Relaxed surfaces of RuGe (P213)

Miller indices refer to the conventional cell with roughly a = 4.9 Å. A slab's termination, or an adsorbate's site, needn't be the most stable one. Unless it was free, the lattice is the bulk crystal's, which may come from another functional.

A (210) slab (20 Ge and 20 Ru atoms), relaxed in r2SCAN:
40
Lattice="4.8542 0 0 0 10.8544 0 0 0 23.8151" pbc="T T F"
Ge 4.184 0.001 7.218
Ru 3.033 5.497 7.443
Ge 3.116 2.933 7.513
Ge 0.675 4.659 7.513
Ru 4.189 8.398 7.613
Ge 1.722 7.65 7.657
Ru 0.584 2.026 7.925
Ru 1.776 10.156 7.89
Ge 4.078 6.577 9.392
Ru 3.055 1.401 9.486
Ru 4.183 4.086 9.558
Ge 3.234 9.427 9.686
Ge 0.779 0.432 9.776
Ru 1.814 5.724 10.026
Ru 0.711 8.445 10.001
Ge 1.621 3.277 10.053
Ge 4.065 2.221 11.592
Ru 3.098 7.866 11.608
Ru 4.24 10.588 11.637
Ge 3.236 5.059 11.885
Ge 0.809 6.881 11.931
Ru 1.813 1.351 12.179
Ru 0.671 4.074 12.207
Ge 1.638 9.719 12.223
Ru 3.139 3.494 13.814
Ru 4.241 6.216 13.789
Ge 4.048 8.662 13.762
Ge 3.207 0.653 14.039
Ge 0.807 2.513 14.129
Ru 1.756 7.854 14.258
Ru 0.628 10.539 14.329
Ge 1.651 5.362 14.423
Ru 4.203 1.784 15.925
Ru 3.011 9.914 15.891
Ru 1.762 3.542 16.202
Ge 4.149 4.29 16.158
Ge 3.102 7.281 16.302
Ge 0.689 9.006 16.302
Ru 0.606 6.443 16.372
Ge 1.757 1.084 16.598

A (201) slab (20 Ge and 20 Ru atoms), relaxed in r2SCAN:
40
Lattice="4.8542 0 0 0 10.8544 0 0 0 25.6482" pbc="T T F"
Ge 3.802 0.959 7.335
Ge 3.071 7.886 7.993
Ru 1.436 1.026 8.269
Ru 3.459 3.142 8.418
Ru 0.614 7.411 8.85
Ge 1.02 3.326 8.86
Ru 4.071 10.025 8.893
Ge 4.088 5.452 9.194
Ge 1.571 9.724 9.573
Ge 3.232 1.376 10.081
Ru 1.873 5.135 10.345
Ru 2.996 7.835 10.464
Ru 0.649 0.793 10.96
Ru 4.325 3.542 11.013
Ge 0.76 7.211 11.223
Ge 4.069 9.791 11.543
Ge 1.716 3.21 11.909
Ge 3.284 5.768 12.215
Ru 1.822 9.483 12.539
Ru 3.111 1.32 12.565
Ru 0.684 5.192 13.083
Ru 4.249 7.884 13.109
Ge 0.857 0.745 13.433
Ge 4.143 3.303 13.739
Ge 1.642 7.576 14.106
Ge 3.187 10.156 14.425
Ru 1.898 2.971 14.636
Ru 3.076 5.719 14.688
Ru 0.569 9.532 15.184
Ru 4.3 1.378 15.303
Ge 0.805 5.137 15.567
Ge 3.998 7.643 16.075
Ge 1.661 1.061 16.454
Ge 3.447 3.187 16.788
Ru 1.644 7.342 16.755
Ru 3.041 9.956 16.798
Ru 1.032 3.371 17.23
Ru 3.863 5.486 17.38
Ge 0.644 9.481 17.655
Ge 1.375 5.554 18.313
